Relaxed structures: I4/mmm K2MgH4(001) on I-4 Cu2ZnSnS4(100)

4 cells of K2MgH4(001) on 1 of Cu2ZnSnS4(100), with [1-10] along [010]; the film is strained by −4.3% and −4.5% in the plane and +2.0% along its normal. The learned potential PET-MAD placed the film on the substrate, for up to three pairs of terminations. DFT then relaxed up to 6 Å on each side of the interface, with the rest of the substrate held and the rest of the film rigid, and the same atoms of each slab alone.

The interface (18 Cu, 48 H, 24 K, 12 Mg, 36 S, 9 Sn and 9 Zn atoms), relaxed in r2SCAN+rVV10:
156
Lattice="5.3958 0 0 0 10.7689 0 0 0 57.6" pbc="T T F"
S 1.843 4.797 6.666
S 3.369 6.274 6.769
Sn 2.123 8.341 7.88
Zn 5.387 5.524 8.055
Cu 2.264 3.329 8.255
Cu 0.347 10.395 8.645
S 1.499 1.409 9.188
S 4.068 4.079 9.341
S 4.008 9.297 9.353
S 1.252 6.74 9.564
Sn 0.036 2.68 10.743
Cu 2.706 5.37 10.659
Zn 2.773 10.751 10.652
Cu 5.345 8.118 10.806
S 4.066 6.667 12.01
S 1.294 9.521 12.021
S 4.011 1.289 12.136
S 1.458 4.083 12.119
Cu 0 0 13.416
Cu 2.698 2.692 13.416
Zn 0 5.385 13.416
Sn 2.698 8.077 13.416
S 1.393 1.3 14.686
S 3.968 4.085 14.721
S 1.305 6.684 14.843
S 4.125 9.469 14.809
Zn 2.698 0 16.114
Sn 0 2.692 16.114
Cu 2.698 5.385 16.114
Cu 0 8.077 16.114
S 4.091 6.684 17.384
S 1.27 9.469 17.419
S 4.003 1.3 17.541
S 1.428 4.085 17.507
Cu 0 0 18.812
Cu 2.698 2.692 18.812
Zn 0 5.385 18.812
Sn 2.698 8.077 18.812
S 1.393 1.3 20.082
S 3.968 4.085 20.117
S 1.305 6.684 20.239
S 4.125 9.469 20.204
Zn 2.698 0 21.509
Sn 0 2.692 21.509
Cu 2.698 5.385 21.509
Cu 0 8.077 21.509
S 4.091 6.684 22.78
S 1.27 9.469 22.815
S 4.003 1.3 22.937
S 1.428 4.085 22.902
Cu 0 0 24.207
Cu 2.698 2.692 24.207
Zn 0 5.385 24.207
Sn 2.698 8.077 24.207
S 1.371 1.329 25.457
S 3.977 4.06 25.525
S 1.31 6.671 25.622
S 4.113 9.495 25.593
Zn 2.633 0.023 26.874
Sn 0.016 2.696 26.939
Cu 2.664 5.348 26.911
Cu 5.393 8.078 26.888
S 4.076 6.67 28.085
S 1.345 9.405 28.15
S 3.946 1.322 28.402
S 1.435 4.086 28.364
Cu 4.926 10.226 29.036
Cu 3.16 3.155 29.404
Zn 0.195 5.716 29.497
Sn 3.139 8.412 29.608
S 1.554 6.95 30.86
S 4.136 4.321 31.041
H 3.191 5.332 31.03
K 4.105 1.512 32.979
K 1.416 4.426 33.068
K 1.404 9.55 33.094
H 1.409 1.63 33.168
K 4.146 7.072 33.167
H 4.108 9.662 33.311
H 1.415 6.966 33.584
Mg 1.417 1.636 35.144
H 0.039 3.029 35.106
H 2.8 3.031 35.102
H 0.059 0.313 35.256
H 2.778 0.316 35.255
H 0.039 5.617 35.332
H 2.812 5.62 35.328
Mg 4.115 9.712 35.27
Mg 1.425 7.019 35.387
H 0.06 8.365 35.406
H 2.782 8.365 35.413
Mg 4.12 4.309 35.554
H 1.421 1.7 37.232
K 4.119 1.567 37.27
K 1.423 4.303 37.346
K 1.421 9.758 37.278
H 4.12 4.252 37.438
H 1.424 6.972 37.395
K 4.122 7.082 37.352
H 4.119 9.751 37.359
H 4.125 1.636 40.145
H 1.427 4.328 40.145
H 4.125 7.021 40.145
H 1.427 9.713 40.145
K 1.427 1.637 40.168
K 4.125 4.329 40.168
K 1.427 7.021 40.168
K 4.125 9.713 40.168
H 0.077 0.287 42.181
H 2.777 0.287 42.179
Mg 4.125 1.635 42.181
H 0.079 2.979 42.179
H 2.775 2.979 42.181
Mg 1.427 4.327 42.181
H 0.077 5.671 42.181
H 2.777 5.671 42.179
Mg 4.125 7.019 42.181
H 0.079 8.364 42.179
H 2.775 8.364 42.181
Mg 1.427 9.711 42.181
K 1.426 1.636 44.193
H 4.124 1.636 44.216
H 1.426 4.328 44.216
K 4.124 4.328 44.193
K 1.426 7.02 44.193
H 4.124 7.02 44.216
H 1.426 9.712 44.216
K 4.124 9.713 44.193
H 1.425 1.634 46.965
K 4.12 1.633 47.007
K 1.423 4.325 47.007
H 4.123 4.326 46.965
H 1.425 7.018 46.965
K 4.12 7.018 47.007
K 1.423 9.71 47.007
H 4.123 9.711 46.965
H 0.076 0.285 48.984
H 2.777 0.289 48.985
Mg 1.424 1.632 49.002
H 0.079 2.982 48.985
H 2.774 2.977 48.984
Mg 4.122 4.324 49.002
H 0.076 5.669 48.984
H 2.777 5.674 48.985
Mg 1.424 7.016 49.002
H 0.079 8.366 48.985
H 2.774 8.361 48.984
Mg 4.122 9.708 49.002
H 1.421 1.628 51.007
K 4.121 1.63 51.008
K 1.423 4.322 51.008
H 4.119 4.32 51.007
H 1.421 7.012 51.007
K 4.121 7.015 51.008
K 1.423 9.707 51.008
H 4.119 9.704 51.007

The strained slab of I4/mmm K2MgH4(001) alone (48 H, 24 K and 12 Mg atoms), relaxed in r2SCAN+rVV10:
84
Lattice="5.3958 0 0 0 10.7689 0 0 0 30.72" pbc="T T F"
H 1.44 1.641 6.505
K 4.138 1.64 6.521
K 1.439 4.333 6.52
H 4.137 4.332 6.505
H 1.44 7.025 6.503
K 4.138 7.024 6.52
K 1.439 9.719 6.518
H 4.138 9.717 6.504
H 0.092 0.295 8.531
H 2.79 0.295 8.532
Mg 1.441 1.641 8.531
H 0.092 2.988 8.532
H 2.79 2.987 8.533
Mg 4.138 4.333 8.531
H 0.091 5.68 8.531
H 2.789 5.679 8.531
Mg 1.44 7.025 8.53
H 0.092 8.372 8.531
H 2.789 8.371 8.532
Mg 4.138 9.718 8.53
K 4.137 1.642 10.53
K 1.439 4.333 10.532
K 4.137 7.028 10.53
K 1.44 9.718 10.53
H 1.44 1.641 10.557
H 4.138 4.334 10.558
H 1.439 7.026 10.557
H 4.139 9.719 10.557
K 1.435 1.641 13.341
H 4.132 1.64 13.318
H 1.434 4.332 13.318
K 4.133 4.333 13.341
K 1.435 7.025 13.341
H 4.132 7.024 13.318
H 1.434 9.717 13.318
K 4.133 9.717 13.341
H 0.084 0.291 15.354
H 2.785 0.291 15.352
Mg 4.133 1.639 15.354
H 0.087 2.983 15.352
H 2.782 2.983 15.354
Mg 1.435 4.331 15.354
H 0.084 5.675 15.354
H 2.785 5.675 15.352
Mg 4.133 7.023 15.354
H 0.087 8.368 15.352
H 2.782 8.368 15.354
Mg 1.435 9.715 15.354
K 1.434 1.64 17.366
H 4.131 1.64 17.389
H 1.434 4.332 17.389
K 4.131 4.332 17.366
K 1.434 7.024 17.366
H 4.131 7.024 17.389
H 1.434 9.716 17.389
K 4.131 9.717 17.366
H 1.433 1.638 20.138
H 4.13 4.33 20.138
H 1.433 7.022 20.138
H 4.13 9.715 20.138
K 4.128 1.637 20.18
K 1.43 4.329 20.18
K 4.128 7.021 20.18
K 1.43 9.714 20.18
H 0.083 0.289 22.157
H 2.784 0.293 22.158
Mg 1.431 1.636 22.175
H 0.086 2.986 22.158
H 2.781 2.981 22.157
Mg 4.129 4.328 22.175
H 0.083 5.673 22.157
H 2.784 5.678 22.158
Mg 1.431 7.02 22.175
H 0.086 8.37 22.158
H 2.781 8.366 22.157
Mg 4.129 9.712 22.175
H 1.429 1.632 24.18
K 4.128 1.634 24.181
K 1.43 4.326 24.181
H 4.127 4.324 24.18
H 1.429 7.016 24.18
K 4.128 7.019 24.181
K 1.43 9.711 24.181
H 4.127 9.709 24.18

The interface (18 Cu, 48 H, 24 K, 12 Mg, 36 S, 9 Sn and 9 Zn atoms), relaxed in r2SCAN+rVV10:
156
Lattice="5.3958 0 0 0 10.7689 0 0 0 60.48" pbc="T T F"
S 1.429 9.623 7.643
S 3.938 6.584 7.707
Sn 2.661 8.156 8.956
Cu 0.255 10.191 9.349
Zn 5.148 5.97 9.407
Cu 2.686 2.675 10.174
S 1.24 1.166 10.5
S 4.138 4.163 10.553
S 4.058 9.38 10.631
S 1.423 6.748 10.65
Cu 2.729 5.372 11.928
Cu 0.019 8.05 11.911
Zn 2.709 10.719 11.925
Sn 0.029 2.676 12.016
S 4.102 6.687 13.227
S 1.262 9.462 13.265
S 3.975 1.28 13.39
S 1.463 4.11 13.361
Cu 0 0 14.654
Cu 2.698 2.692 14.654
Zn 0 5.385 14.654
Sn 2.698 8.077 14.654
S 1.393 1.3 15.924
S 3.968 4.085 15.959
S 4.125 9.469 16.046
S 1.305 6.684 16.081
Zn 2.698 0 17.352
Sn 0 2.692 17.352
Cu 2.698 5.385 17.352
Cu 0 8.077 17.352
S 4.091 6.684 18.622
S 1.428 4.085 18.744
S 1.27 9.469 18.657
S 4.003 1.3 18.779
Cu 0 0 20.049
Cu 2.698 2.692 20.049
Zn 0 5.385 20.049
Sn 2.698 8.077 20.049
S 1.393 1.3 21.32
S 3.968 4.085 21.355
S 4.125 9.469 21.442
S 1.305 6.684 21.477
Zn 2.698 0 22.747
Sn 0 2.692 22.747
Cu 2.698 5.385 22.747
Cu 0 8.077 22.747
S 4.091 6.684 24.018
S 1.428 4.085 24.14
S 1.27 9.469 24.052
S 4.003 1.3 24.175
Cu 0 0 25.445
Cu 2.698 2.692 25.445
Zn 0 5.385 25.445
Sn 2.698 8.077 25.445
S 1.443 1.262 26.709
S 3.919 4.123 26.737
S 4.149 9.454 26.844
S 1.285 6.691 26.88
Sn 5.356 2.659 28.058
Cu 2.643 5.359 28.171
Cu 5.374 8.051 28.211
Zn 2.711 10.717 28.177
S 3.963 6.74 29.45
S 1.359 9.378 29.473
S 4.147 1.175 29.632
S 1.25 4.147 29.557
Cu 2.712 2.687 29.987
Zn 0.253 5.945 30.657
Cu 5.17 10.23 30.715
Sn 2.765 8.171 31.143
S 1.407 6.634 32.383
S 4.059 9.616 32.47
K 5.233 2.544 35.134
K 2.538 5.262 35.149
K 5.244 7.947 35.087
K 2.534 10.615 35.143
H 2.536 2.555 35.16
H 5.229 5.231 35.166
H 2.547 7.94 35.232
H 5.244 10.649 35.203
H 1.187 1.213 37.204
H 3.888 1.21 37.199
Mg 2.538 2.554 37.181
H 1.189 3.899 37.19
H 3.889 3.897 37.192
Mg 5.237 5.247 37.185
H 1.193 6.586 37.208
H 3.889 6.588 37.21
Mg 2.542 7.939 37.197
H 1.191 9.287 37.217
H 3.888 9.29 37.222
Mg 5.237 10.63 37.201
H 2.539 2.557 39.229
K 5.237 2.558 39.202
K 2.539 5.243 39.203
H 5.238 5.241 39.233
H 2.54 7.936 39.239
K 5.238 7.936 39.204
K 2.54 10.635 39.209
H 5.238 10.636 39.241
H 5.241 2.555 42.033
H 2.543 5.247 42.033
H 5.241 7.939 42.033
H 2.543 10.631 42.033
K 2.543 2.555 42.056
K 5.241 5.247 42.056
K 2.543 7.94 42.056
K 5.241 10.632 42.056
H 1.193 1.206 44.069
H 3.893 1.206 44.067
Mg 5.241 2.553 44.069
H 1.195 3.898 44.067
H 3.891 3.898 44.069
Mg 2.543 5.246 44.069
H 1.193 6.59 44.069
H 3.893 6.59 44.067
Mg 5.241 7.938 44.069
H 1.195 9.282 44.067
H 3.891 9.282 44.069
Mg 2.543 10.63 44.069
K 2.542 2.555 46.081
H 5.24 2.554 46.104
H 2.542 5.246 46.104
K 5.24 5.247 46.081
K 2.542 7.939 46.081
H 5.24 7.939 46.104
H 2.542 10.631 46.104
K 5.24 10.631 46.081
H 2.541 2.553 48.853
K 5.237 2.552 48.895
K 2.539 5.244 48.895
H 5.239 5.245 48.853
H 2.541 7.937 48.853
K 5.237 7.936 48.895
K 2.539 10.628 48.895
H 5.239 10.629 48.853
H 1.192 1.204 50.872
H 3.893 1.208 50.873
Mg 2.54 2.55 50.891
H 1.195 3.9 50.873
H 3.89 3.896 50.872
Mg 5.238 5.242 50.891
H 1.192 6.588 50.872
H 3.893 6.593 50.873
Mg 2.54 7.935 50.891
H 1.195 9.285 50.873
H 3.89 9.28 50.872
Mg 5.238 10.627 50.891
H 2.537 2.546 52.895
K 5.237 2.549 52.896
K 2.539 5.241 52.896
H 5.235 5.239 52.895
H 2.537 7.931 52.895
K 5.237 7.933 52.896
K 2.539 10.626 52.896
H 5.235 10.623 52.895
